Relaxed structures: P21/c XeF3(010) on P-3m1 HfS2(0001)

3 cells of XeF3(010) on 10 of HfS2(0001), with [100] along [1-100]; the film is strained by +1.7% and −2.9% in the plane and +0.0% along its normal. The learned potential PET-MAD placed the film on the substrate, for up to three pairs of terminations. DFT then relaxed up to 6 Å on each side of the interface, with the rest of the substrate held and the rest of the film rigid, and the same atoms of each slab alone.

The interface (90 F, 40 Hf, 80 S and 30 Xe atoms), relaxed in r2SCAN+rVV10:
240
Lattice="0 6.287 0 -18.1491 0 0 0 0 53.76" pbc="T T F"
S -16.336 1.04 6.755
S -12.706 1.04 6.755
S -9.076 1.04 6.755
S -5.446 1.04 6.755
S -1.817 1.04 6.755
S -14.521 4.183 6.755
S -10.891 4.183 6.755
S -7.261 4.183 6.755
S -3.631 4.183 6.755
S -0.002 4.183 6.755
Hf -16.34 3.13 8.191
Hf -12.71 3.13 8.191
Hf -9.08 3.13 8.191
Hf -5.45 3.13 8.191
Hf -1.82 3.13 8.191
Hf -14.525 6.273 8.191
Hf -10.895 6.273 8.191
Hf -7.265 6.273 8.191
Hf -3.635 6.273 8.191
Hf -0.005 6.273 8.191
S -14.523 2.088 9.626
S -10.893 2.088 9.626
S -7.263 2.088 9.626
S -3.633 2.088 9.626
S -0.003 2.088 9.626
S -16.338 5.232 9.626
S -12.708 5.232 9.626
S -9.078 5.232 9.626
S -5.448 5.232 9.626
S -1.818 5.232 9.626
S -16.334 1.048 12.637
S -12.704 1.048 12.637
S -9.075 1.048 12.637
S -5.445 1.048 12.637
S -1.815 1.048 12.637
S -14.519 4.191 12.637
S -10.889 4.191 12.637
S -7.26 4.191 12.637
S -3.63 4.191 12.637
S 0 4.191 12.637
Hf -14.519 0 14.073
Hf -10.889 0 14.073
Hf -7.26 0 14.073
Hf -3.63 0 14.073
Hf 0 0 14.073
Hf -16.334 3.143 14.073
Hf -12.704 3.143 14.073
Hf -9.075 3.143 14.073
Hf -5.445 3.143 14.073
Hf -1.815 3.143 14.073
S -14.519 2.096 15.508
S -10.889 2.096 15.508
S -7.26 2.096 15.508
S -3.63 2.096 15.508
S 0 2.096 15.508
S -16.334 5.239 15.508
S -12.704 5.239 15.508
S -9.075 5.239 15.508
S -5.445 5.239 15.508
S -1.815 5.239 15.508
S -16.334 1.048 18.522
S -12.704 1.048 18.522
S -9.075 1.048 18.522
S -5.445 1.048 18.522
S -1.815 1.048 18.522
S -14.519 4.191 18.522
S -10.889 4.191 18.522
S -7.26 4.191 18.522
S -3.63 4.191 18.522
S 0 4.191 18.522
Hf -14.519 0 19.958
Hf -10.889 0 19.958
Hf -7.26 0 19.958
Hf -3.63 0 19.958
Hf 0 0 19.958
Hf -16.334 3.143 19.958
Hf -12.704 3.143 19.958
Hf -9.075 3.143 19.958
Hf -5.445 3.143 19.958
Hf -1.815 3.143 19.958
S -14.519 2.096 21.394
S -10.889 2.096 21.394
S -7.26 2.096 21.394
S -3.63 2.096 21.394
S 0 2.096 21.394
S -16.334 5.239 21.394
S -12.704 5.239 21.394
S -9.075 5.239 21.394
S -5.445 5.239 21.394
S -1.815 5.239 21.394
S -16.341 1.035 24.369
S -12.698 1.034 24.372
S -9.079 1.046 24.388
S -5.444 1.028 24.376
S -1.816 1.033 24.388
S -14.517 4.172 24.368
S -10.886 4.176 24.39
S -7.266 4.175 24.384
S -3.624 4.166 24.386
S -0.011 4.169 24.385
Hf -16.33 3.13 25.81
Hf -12.712 3.128 25.817
Hf -9.074 3.136 25.838
Hf -5.446 3.124 25.816
Hf -1.817 3.121 25.837
Hf -18.146 6.267 25.814
Hf -14.521 6.273 25.801
Hf -10.893 6.273 25.819
Hf -7.261 6.274 25.814
Hf -3.634 6.262 25.819
S -14.521 2.071 27.24
S -16.329 5.227 27.237
S -18.138 2.078 27.264
S -10.899 2.082 27.264
S -7.257 2.082 27.26
S -3.637 2.062 27.257
S -12.714 5.224 27.256
S -9.077 5.246 27.259
S -5.449 5.216 27.253
S -1.811 5.225 27.263
F -15.545 3.532 29.712
F -9.374 3.48 29.728
F -3.401 3.664 29.717
F -13.084 1.599 30.123
F -11.089 5.969 30.126
F -17.279 5.972 30.185
F -5.094 6.032 30.249
F -1.083 1.628 30.324
F -7.114 1.644 30.371
Xe -11.305 1.462 30.925
Xe -14.42 4.657 30.936
Xe -17.393 1.478 30.972
Xe -5.272 1.538 31.025
Xe -8.316 4.641 30.978
Xe -2.292 4.726 31.005
F -15.531 1.429 31.633
F -9.499 1.435 31.72
F -3.419 1.531 31.692
F -17.57 3.28 31.73
F -11.56 3.252 31.695
F -5.472 3.34 31.775
F -13.303 5.778 32.181
F -7.26 5.78 32.265
F -1.19 5.8 32.315
F -16.379 5.726 33.283
F -10.349 5.707 33.259
F -4.285 5.757 33.302
F -14.551 3.289 33.862
F -8.5 3.298 33.889
F -2.454 3.31 33.911
F -12.525 1.466 33.957
F -6.465 1.481 33.986
F -0.41 1.498 34.002
Xe -14.366 1.491 34.631
Xe -8.314 1.494 34.643
Xe -11.329 4.62 34.641
Xe -2.26 1.502 34.651
Xe -17.372 4.628 34.652
Xe -5.275 4.643 34.662
F -16.215 1.504 35.309
F -10.166 1.504 35.309
F -4.116 1.504 35.309
F -14.137 5.98 35.38
F -8.088 5.98 35.38
F -2.038 5.98 35.38
F -12.302 3.525 36.023
F -6.252 3.525 36.023
F -0.202 3.525 36.023
F -15.366 3.514 36.925
F -9.317 3.514 36.925
F -3.267 3.514 36.925
F -13.195 1.507 37.628
F -7.145 1.507 37.628
F -1.095 1.507 37.628
F -17.171 5.95 37.553
F -11.121 5.95 37.553
F -5.071 5.95 37.553
Xe -17.368 1.494 38.256
Xe -11.318 1.494 38.256
Xe -5.268 1.494 38.256
Xe -14.339 4.633 38.271
Xe -8.29 4.633 38.271
Xe -2.24 4.633 38.271
F -15.493 1.516 38.88
F -9.444 1.516 38.88
F -3.394 1.516 38.88
F -17.561 3.329 38.959
F -11.511 3.329 38.959
F -5.462 3.329 38.959
F -13.341 5.757 39.628
F -7.291 5.757 39.628
F -1.241 5.757 39.628
F -16.338 5.787 40.537
F -10.289 5.787 40.537
F -4.239 5.787 40.537
F -14.522 3.359 41.181
F -8.473 3.359 41.181
F -2.423 3.359 41.181
F -12.46 1.518 41.267
F -6.411 1.518 41.267
F -0.361 1.518 41.267
Xe -17.324 4.69 41.932
Xe -11.274 4.69 41.932
Xe -5.224 4.69 41.932
Xe -14.318 1.552 41.954
Xe -8.269 1.552 41.954
Xe -2.219 1.552 41.954
F -16.171 1.577 42.655
F -10.121 1.577 42.655
F -4.071 1.577 42.655
F -14.13 6.031 42.721
F -8.08 6.031 42.721
F -2.03 6.031 42.721
F -12.254 3.589 43.323
F -6.204 3.589 43.323
F -0.154 3.589 43.323
F -15.319 3.557 44.373
F -9.27 3.557 44.373
F -3.22 3.557 44.373
F -17.117 6.062 44.791
F -11.067 6.062 44.791
F -5.017 6.062 44.791
F -13.145 1.584 44.853
F -7.095 1.584 44.853
F -1.046 1.584 44.853
Xe -17.365 1.55 45.621
Xe -11.315 1.55 45.621
Xe -5.265 1.55 45.621
Xe -14.243 4.672 45.68
Xe -8.193 4.672 45.68
Xe -2.143 4.672 45.68
F -15.554 1.407 46.392
F -9.504 1.407 46.392
F -3.455 1.407 46.392
F -17.551 3.311 46.501
F -11.501 3.311 46.501
F -5.451 3.311 46.501
F -13.164 5.784 46.977
F -7.114 5.784 46.977
F -1.064 5.784 46.977

The strained slab of P21/c XeF3(010) alone (90 F and 30 Xe atoms), relaxed in r2SCAN+rVV10:
120
Lattice="0 6.287 0 -18.1491 0 0 0 0 30.72" pbc="T T F"
F -15.485 3.568 6.72
F -9.427 3.566 6.727
F -3.383 3.562 6.728
F -17.225 6.006 7.237
F -11.167 5.997 7.243
F -5.114 6.007 7.248
F -13.141 1.64 7.32
F -7.085 1.646 7.329
F -1.046 1.644 7.313
Xe -17.381 1.505 8.03
Xe -11.327 1.496 8.037
Xe -5.269 1.507 8.043
Xe -14.414 4.666 8.004
Xe -8.36 4.673 8.008
Xe -2.31 4.664 8.008
F -15.545 1.473 8.743
F -9.491 1.47 8.746
F -3.433 1.473 8.755
F -17.592 3.303 8.797
F -11.536 3.296 8.799
F -5.481 3.306 8.804
F -13.336 5.779 9.301
F -7.28 5.786 9.304
F -1.233 5.78 9.304
F -16.41 5.749 10.345
F -10.357 5.753 10.348
F -4.309 5.759 10.351
F -12.522 1.496 11.043
F -6.471 1.499 11.049
F -0.421 1.499 11.046
F -14.551 3.325 10.959
F -8.499 3.325 10.962
F -2.45 3.322 10.956
Xe -14.364 1.522 11.719
Xe -8.314 1.522 11.721
Xe -2.263 1.522 11.72
Xe -17.38 4.65 11.725
Xe -11.332 4.651 11.723
Xe -5.285 4.659 11.727
F -16.214 1.53 12.394
F -10.164 1.53 12.394
F -4.114 1.53 12.394
F -14.136 6.006 12.465
F -8.086 6.006 12.465
F -2.036 6.006 12.465
F -12.3 3.551 13.109
F -6.25 3.551 13.109
F -0.201 3.551 13.109
F -15.365 3.541 14.01
F -9.315 3.541 14.01
F -3.265 3.541 14.01
F -17.169 5.976 14.638
F -11.119 5.976 14.638
F -5.07 5.976 14.638
F -13.193 1.533 14.713
F -7.144 1.533 14.713
F -1.094 1.533 14.713
Xe -17.366 1.52 15.341
Xe -11.316 1.52 15.341
Xe -5.267 1.52 15.341
Xe -14.338 4.659 15.356
Xe -8.288 4.659 15.356
Xe -2.238 4.659 15.356
F -15.492 1.542 15.966
F -9.442 1.542 15.966
F -3.392 1.542 15.966
F -17.56 3.355 16.044
F -11.51 3.355 16.044
F -5.46 3.355 16.044
F -13.339 5.784 16.713
F -7.289 5.784 16.713
F -1.24 5.784 16.713
F -16.337 5.813 17.622
F -10.287 5.813 17.622
F -4.237 5.813 17.622
F -14.521 3.385 18.267
F -8.471 3.385 18.267
F -2.421 3.385 18.267
F -12.459 1.544 18.352
F -6.409 1.544 18.352
F -0.359 1.544 18.352
Xe -14.317 1.578 19.039
Xe -8.267 1.578 19.039
Xe -2.217 1.578 19.039
Xe -17.322 4.716 19.017
Xe -11.272 4.716 19.017
Xe -5.223 4.716 19.017
F -16.169 1.603 19.74
F -10.119 1.603 19.74
F -4.069 1.603 19.74
F -14.128 6.057 19.806
F -8.079 6.057 19.806
F -2.029 6.057 19.806
F -12.252 3.615 20.408
F -6.202 3.615 20.408
F -0.153 3.615 20.408
F -15.318 3.583 21.458
F -9.268 3.583 21.458
F -3.219 3.583 21.458
F -13.143 1.61 21.939
F -7.094 1.61 21.939
F -1.044 1.61 21.939
F -17.115 6.088 21.877
F -11.065 6.088 21.877
F -5.016 6.088 21.877
Xe -17.363 1.576 22.706
Xe -11.313 1.576 22.706
Xe -5.264 1.576 22.706
Xe -14.241 4.698 22.765
Xe -8.192 4.698 22.765
Xe -2.142 4.698 22.765
F -15.552 1.434 23.477
F -9.503 1.434 23.477
F -3.453 1.434 23.477
F -17.549 3.337 23.586
F -11.499 3.337 23.586
F -5.45 3.337 23.586
F -13.162 5.811 24.062
F -7.112 5.811 24.062
F -1.063 5.811 24.062
